Relaxed surfaces of CrN (Fm-3m)

Miller indices refer to the conventional cell with roughly a = 4.2 Å. A slab's termination, or an adsorbate's site, needn't be the most stable one. Unless it was free, the lattice is the bulk crystal's, which may come from another functional.

A (100) slab (12 Cr and 12 N atoms), relaxed in r2SCAN+U:
24
Lattice="2.988 0 0 0 5.8089 0 0 0 24.6889" pbc="T T F"
N 1.494 1.444 7.164
Cr 0 2.89 7.197
N 1.494 4.348 7.164
Cr 0 5.794 7.197
N 0 0.091 9.194
Cr 1.494 1.526 9.215
N 0 2.996 9.194
Cr 1.494 4.431 9.215
Cr 0 0.17 11.308
N 1.494 1.621 11.321
Cr 0 3.074 11.308
N 1.494 4.526 11.321
N 0 0.255 13.368
Cr 1.494 1.706 13.381
N 0 3.16 13.368
Cr 1.494 4.611 13.381
Cr 0 0.35 15.474
N 1.494 1.785 15.495
Cr 0 3.254 15.474
N 1.494 4.69 15.495
N 0 0.432 17.525
Cr 1.494 1.891 17.492
N 0 3.337 17.525
Cr 1.494 4.795 17.492

A (311) slab (24 Cr and 24 N atoms), relaxed in r2SCAN+U:
48
Lattice="4.9815 0 0 -1.7923 5.701 0 0 0 29.5484" pbc="T T F"
N 1.844 5.3 7.236
Cr 4.089 1.219 7.917
Cr 3.191 4.212 7.888
N -0.097 3.083 8.405
N 0.8 0.263 8.522
Cr 0.679 4.901 8.957
Cr 1.486 2.043 9.057
N 3.291 1.036 9.679
N 2.411 3.881 9.665
Cr 4.076 2.852 10.299
Cr 3.178 5.687 10.362
N 0.828 1.828 10.937
N -0.091 4.659 10.944
Cr 2.48 0.773 11.585
Cr 1.587 3.631 11.586
N 3.288 2.595 12.235
N 2.384 5.444 12.259
Cr -0.01 1.563 12.875
Cr -0.897 4.408 12.86
N 1.698 0.53 13.487
N 0.803 3.379 13.489
Cr 2.49 2.343 14.129
Cr 1.592 5.195 14.135
N 4.189 1.314 14.764
N 3.286 4.159 14.778
Cr 0.901 0.277 15.407
Cr 0.003 3.129 15.413
N 1.69 2.093 16.053
N 0.795 4.943 16.056
Cr 3.39 1.065 16.682
Cr 2.503 3.91 16.667
N 0.109 0.029 17.283
N -0.795 2.878 17.307
Cr 0.906 1.842 17.956
Cr 0.013 4.7 17.957
N 2.583 0.813 18.598
N 1.665 3.645 18.605
Cr 3.398 2.621 19.243
Cr 2.504 5.486 19.18
N 0.082 1.592 19.877
N -0.798 4.436 19.863
Cr 1.007 3.43 20.486
Cr 1.814 0.572 20.585
N 1.692 5.21 21.02
N 2.59 2.39 21.137
Cr 3.384 4.254 21.626
Cr 4.283 1.261 21.654
N 0.649 0.173 22.306

A (210) slab (24 Cr and 24 N atoms), relaxed in r2SCAN+U:
48
Lattice="4.9815 0 0 1.7923 7.6997 0 0 0 24.6428" pbc="T T F"
N 1.793 0.801 7.192
N 5.18 4.651 7.192
Cr 1 2.76 7.251
Cr 4.387 6.61 7.251
Cr 3.314 1.503 8.146
N 2.54 3.441 8.145
Cr 1.719 5.353 8.146
N 5.926 7.291 8.145
Cr 0.863 0.371 8.943
Cr 4.25 4.221 8.943
N 5.113 2.303 8.966
N 3.518 6.153 8.966
N 2.608 1.137 9.958
Cr 1.784 3.06 9.989
N 5.995 4.987 9.958
Cr 5.171 6.91 9.989
Cr 4.284 1.905 10.908
N 3.481 3.826 10.917
Cr 2.69 5.755 10.908
N 1.886 7.676 10.917
Cr 1.783 0.736 11.852
N 0.982 2.661 11.884
Cr 5.169 4.586 11.852
N 4.369 6.511 11.884
N 3.499 1.514 12.759
Cr 2.698 3.439 12.791
N 1.904 5.364 12.759
Cr 6.085 7.289 12.791
N 1 0.349 13.726
Cr 5.178 2.27 13.735
N 4.387 4.199 13.726
Cr 3.583 6.119 13.735
Cr 2.697 1.115 14.653
N 1.873 3.038 14.684
Cr 6.084 4.965 14.653
N 5.26 6.888 14.684
N 4.349 1.872 15.677
Cr 3.618 3.804 15.699
N 2.755 5.722 15.677
Cr 2.024 7.654 15.699
N 1.941 0.734 16.498
Cr 1.167 2.672 16.497
N 5.328 4.584 16.498
Cr 4.554 6.522 16.497
Cr 3.481 1.415 17.392
Cr 1.886 5.265 17.392
N 2.688 3.374 17.451
N 6.075 7.224 17.451

A (331) slab (24 Cr and 24 N atoms, net moment 3.4 μB), relaxed in r2SCAN+U:
48
Lattice="2.988 0 0 0 12.7184 0 0 0 25.6898" pbc="T T F"
Cr 0 0.191 7.307
N 0 11.134 7.709
N 1.494 4.867 7.818
Cr 1.494 2.908 8.141
Cr 0 9.137 8.265
N 1.494 0.775 8.37
N 0 7.258 8.724
Cr 0 5.333 8.751
Cr 1.494 11.391 9.032
N 0 3.06 9.41
N 1.494 9.446 9.528
Cr 0 1.083 9.96
Cr 1.494 7.4 10.028
N 1.494 5.455 10.52
N 0 11.753 10.484
Cr 1.494 3.46 10.889
Cr 0 9.721 11.029
N 1.494 1.342 11.285
N 0 7.745 11.559
Cr 0 5.692 11.89
Cr 1.494 12.05 11.861
N 0 3.663 12.272
N 1.494 10.018 12.385
Cr 0 1.675 12.782
Cr 1.494 7.967 12.908
N 0 12.343 13.305
N 1.494 5.979 13.418
Cr 1.494 3.95 13.799
Cr 0 10.31 13.829
N 1.494 1.897 14.131
N 0 8.3 14.405
Cr 1.494 12.639 14.661
Cr 0 6.182 14.801
N 0 4.187 15.17
N 1.494 10.607 15.206
Cr 0 2.242 15.662
Cr 1.494 8.558 15.729
N 0 0.196 16.162
N 1.494 6.582 16.28
Cr 0 10.969 16.658
Cr 1.494 4.309 16.939
N 1.494 2.384 16.966
N 0 8.867 17.32
Cr 1.494 0.505 17.424
Cr 0 6.734 17.549
N 0 4.775 17.872
N 1.494 11.227 17.981
Cr 1.494 9.451 18.383
